Relaxed point defects in ScHf3N (Pmn21)

Each is one defect in a periodic cell, named by the atoms that it adds and removes. Nearby atoms may have rearranged, and its site needn't be the most stable one. Unless it was free, the lattice is the bulk crystal's, which may come from another functional.

Ta in place of one Sc atom (Hf36N12Sc11Ta), relaxed in r2SCAN:
60
Lattice="6.445 5.637 -5.1388 -6.445 5.637 -5.1388 0 0 15.4163" pbc="T T T"
Hf 0.005 10.342 -7.731
N 0.004 8.522 -6.409
Hf -3.289 6.594 -5.144
Sc 0.005 6.607 -5.141
Hf 3.298 6.594 -5.145
Hf -1.62 9.287 -5.09
Hf 1.63 9.286 -5.09
N -3.221 8.394 -3.841
N 3.23 8.394 -3.842
Sc -3.199 4.654 -2.569
Sc 3.208 4.653 -2.569
Hf 0.004 10.302 -2.566
Hf 0.004 4.641 -2.543
Hf -1.611 7.611 -2.518
Hf 1.621 7.61 -2.518
N 0.004 8.498 -1.27
N 0.006 2.824 -1.237
Ta 0.004 1.026 0.007
Hf -3.232 6.602 0.002
Sc 0.003 6.607 -0.007
Hf 3.241 6.601 0.001
Hf -1.607 9.298 0.05
Hf 1.615 9.297 0.049
Hf -1.606 3.658 0.052
Hf 1.616 3.658 0.052
N -3.208 8.409 1.299
N 3.215 8.409 1.299
Hf -1.576 1.965 2.576
Hf 1.585 1.965 2.576
Sc -3.218 4.657 2.559
Hf 0.004 4.694 2.578
Sc 3.226 4.657 2.559
Hf -1.592 7.632 2.623
Hf 1.6 7.632 2.623
Hf 0.004 10.363 2.642
N 0.004 2.867 3.86
N 0.004 8.525 3.879
Hf -3.218 6.604 5.138
Sc 0.004 6.627 5.134
Hf 3.226 6.604 5.138
Sc 0.004 0.991 5.154
Hf -1.619 3.654 5.175
Hf 1.626 3.655 5.175
Hf -1.612 9.322 5.197
Hf 1.62 9.322 5.196
N -3.216 8.406 6.436
N 3.224 8.405 6.436
Hf -1.607 1.99 7.75
Hf 1.613 1.99 7.75
Sc -3.204 4.66 7.699
Hf 0.003 4.676 7.699
Sc 3.212 4.66 7.698
Hf -1.601 7.623 7.761
Hf 1.609 7.623 7.76
N 0.004 2.874 9.004
Sc 0.004 0.98 10.253
Hf -1.613 3.661 10.319
Hf 1.621 3.661 10.32
Hf -1.6 1.973 12.89
Hf 1.608 1.973 12.891

Ta in place of one Hf atom (Hf35N12Sc12Ta), relaxed in r2SCAN:
60
Lattice="6.445 5.637 -5.1388 -6.445 5.637 -5.1388 0 0 15.4163" pbc="T T T"
Hf 0.023 10.337 -7.693
N -0.005 8.515 -6.401
Hf -3.242 6.599 -5.123
Sc -0.008 6.618 -5.135
Hf 3.227 6.599 -5.132
Hf -1.634 9.285 -5.078
Hf 1.611 9.288 -5.087
N -3.243 8.387 -3.806
N 3.226 8.41 -3.839
Sc -3.233 4.676 -2.583
Hf 0.006 4.677 -2.563
Sc 3.228 4.66 -2.573
Hf -0.005 10.317 -2.567
Hf -1.614 7.618 -2.51
Hf 1.609 7.625 -2.52
N 0 2.873 -1.261
N 0.005 8.512 -1.268
Hf -3.251 6.609 -0.05
Sc 0.019 0.991 0.021
Hf -1.627 3.672 0.037
Sc 0.004 6.614 -0.009
Hf 3.237 6.593 0
Hf 1.631 9.291 0.047
Hf 1.607 3.646 0.068
Hf -1.607 9.294 0.053
N -3.22 8.388 1.288
N 3.235 8.4 1.293
Hf -1.587 1.983 2.599
Ta 1.614 2.037 2.629
Sc -3.214 4.664 2.563
Hf 0.022 4.67 2.561
Sc 3.218 4.653 2.573
Hf -1.601 7.617 2.615
Hf 1.61 7.623 2.614
Hf 0.005 10.317 2.57
N 0.023 2.858 3.844
N 0.004 8.514 3.868
Sc 0.016 0.984 5.119
Hf -3.217 6.6 5.136
Sc 0.006 6.613 5.126
Hf 3.229 6.597 5.143
Hf -1.598 3.648 5.172
Hf 1.631 3.648 5.168
Hf -1.61 9.296 5.191
Hf 1.626 9.284 5.186
N -3.214 8.403 6.442
N 3.227 8.404 6.442
Sc -3.212 4.659 7.697
Hf 0.01 4.679 7.705
Sc 3.228 4.656 7.697
Hf -1.595 1.985 7.753
Hf 1.61 1.982 7.755
Hf -1.598 7.623 7.761
Hf 1.605 7.625 7.76
N 0.005 2.879 9.008
Sc 0.006 0.984 10.273
Hf -1.614 3.659 10.325
Hf 1.626 3.655 10.326
Hf -1.602 1.985 12.897
Hf 1.609 1.986 12.9

Ta in place of one N atom (Hf36N11Sc12Ta), relaxed in r2SCAN:
60
Lattice="6.445 5.637 -5.1388 -6.445 5.637 -5.1388 0 0 15.4163" pbc="T T T"
Hf 0 10.345 -7.655
N 0 8.497 -6.427
Hf -3.179 6.586 -5.191
Sc 0 6.612 -5.166
Hf 3.179 6.586 -5.191
Hf -1.601 9.286 -5.108
Hf 1.601 9.286 -5.108
N -3.165 8.439 -3.871
N 3.165 8.439 -3.871
Sc -3.17 4.633 -2.564
Sc 3.17 4.633 -2.564
Hf 0 4.666 -2.575
Hf -1.578 7.595 -2.521
Hf 1.578 7.595 -2.521
Hf 0 10.305 -2.504
N 0 2.856 -1.277
N 0 8.501 -1.26
Sc 0 6.616 -0.06
Sc 0 0.958 -0.034
Hf -1.63 3.653 0.038
Hf 1.63 3.653 0.038
Hf -3.266 6.629 -0.031
Hf 3.266 6.629 -0.031
Hf -1.585 9.317 0.061
Hf 1.585 9.317 0.061
N -3.18 8.385 1.327
N 3.18 8.385 1.327
Hf 0 4.942 2.332
Hf -1.826 1.675 2.4
Hf 1.826 1.675 2.4
Sc -3.196 4.622 2.593
Sc 3.196 4.622 2.593
Hf -1.588 7.631 2.637
Hf 1.588 7.631 2.637
Hf 0 10.326 2.603
Ta 0 2.807 3.875
N 0 8.521 3.899
Hf -3.288 6.62 5.124
Sc 0 6.567 5.061
Hf 3.288 6.62 5.124
Hf -1.603 9.312 5.211
Hf 1.603 9.312 5.211
Sc 0 0.715 5.387
Hf -1.826 3.935 5.353
Hf 1.826 3.935 5.353
N -3.21 8.405 6.439
N 3.21 8.405 6.439
Hf 0 4.723 7.71
Hf -1.581 7.593 7.736
Hf 1.581 7.593 7.736
Hf -1.612 2.005 7.757
Hf 1.612 2.005 7.757
Sc -3.277 4.675 7.766
Sc 3.277 4.675 7.766
N 0 2.9 9.008
Sc 0 0.999 10.274
Hf -1.615 3.655 10.327
Hf 1.615 3.655 10.327
Hf -1.605 1.986 12.889
Hf 1.605 1.986 12.889
